Relaxed structures: Ti4CoAg

In Ti4CoAg, every Ag atom was replaced by Cu, Pd, Au or Hg. Each began in the structure of Ti4CoAg, and the atoms and the lattice relaxed within its symmetry.

Ti4CoAg (P4/mmm), spin-polarized, relaxed in WC (GPAW):
{"group": "P4/mmm", "cell": {"a": 2.937, "c": 10.63}, "sites": [["Ag", "1d", 0.5, 0.5, 0.5], ["Co", "1a", 0, 0, 0], ["Ti", "2g", 0, 0, 0.3125], ["Ti", "2h", 0.5, 0.5, 0.1401]]}

Ti4CoAg (P4/mmm), spin-polarized, relaxed in mBEEF (VASP):
{"group": "P4/mmm", "cell": {"a": 2.969, "c": 10.647}, "sites": [["Ag", "1d", 0.5, 0.5, 0.5], ["Co", "1a", 0, 0, 0], ["Ti", "2g", 0, 0, 0.3142], ["Ti", "2h", 0.5, 0.5, 0.141]]}

Ti4CoCu (P4/mmm), spin-polarized, relaxed in r2SCAN (VASP):
{"group": "P4/mmm", "cell": {"a": 2.961, "c": 10.145}, "sites": [["Co", "1a", 0, 0, 0], ["Cu", "1d", 0.5, 0.5, 0.5], ["Ti", "2g", 0, 0, 0.3321], ["Ti", "2h", 0.5, 0.5, 0.1487]]}

Ti4CoHg (P4/mmm), spin-polarized, relaxed in WC (GPAW):
{"group": "P4/mmm", "cell": {"a": 2.963, "c": 10.813}, "sites": [["Co", "1a", 0, 0, 0], ["Hg", "1d", 0.5, 0.5, 0.5], ["Ti", "2g", 0, 0, 0.3069], ["Ti", "2h", 0.5, 0.5, 0.1368]]}

Ti4CoHg (P4/mmm), spin-polarized, relaxed in r2SCAN (VASP):
{"group": "P4/mmm", "cell": {"a": 3.0, "c": 10.862}, "sites": [["Co", "1a", 0, 0, 0], ["Hg", "1d", 0.5, 0.5, 0.5], ["Ti", "2g", 0, 0, 0.3089], ["Ti", "2h", 0.5, 0.5, 0.1381]]}

Ti4CoHg (P4/mmm), spin-polarized, relaxed in mBEEF (VASP):
{"group": "P4/mmm", "cell": {"a": 2.994, "c": 10.787}, "sites": [["Co", "1a", 0, 0, 0], ["Hg", "1d", 0.5, 0.5, 0.5], ["Ti", "2g", 0, 0, 0.3107], ["Ti", "2h", 0.5, 0.5, 0.1387]]}

Ti4CoCu (P4/mmm), held on the lattice of Ti4CoAg, spin-polarized, relaxed in PBEsol (VASP):
{"group": "P4/mmm", "cell": {"a": 2.93, "c": 10.617}, "sites": [["Co", "1a", 0, 0, 0], ["Cu", "1d", 0.5, 0.5, 0.5], ["Ti", "2g", 0, 0, 0.3278], ["Ti", "2h", 0.5, 0.5, 0.1455]]}

Ti4CoCu (P4/mmm), held on the lattice of Ti4CoAg, spin-polarized, relaxed in r2SCAN (VASP):
{"group": "P4/mmm", "cell": {"a": 2.967, "c": 10.749}, "sites": [["Co", "1a", 0, 0, 0], ["Cu", "1d", 0.5, 0.5, 0.5], ["Ti", "2g", 0, 0, 0.3299], ["Ti", "2h", 0.5, 0.5, 0.1468]]}
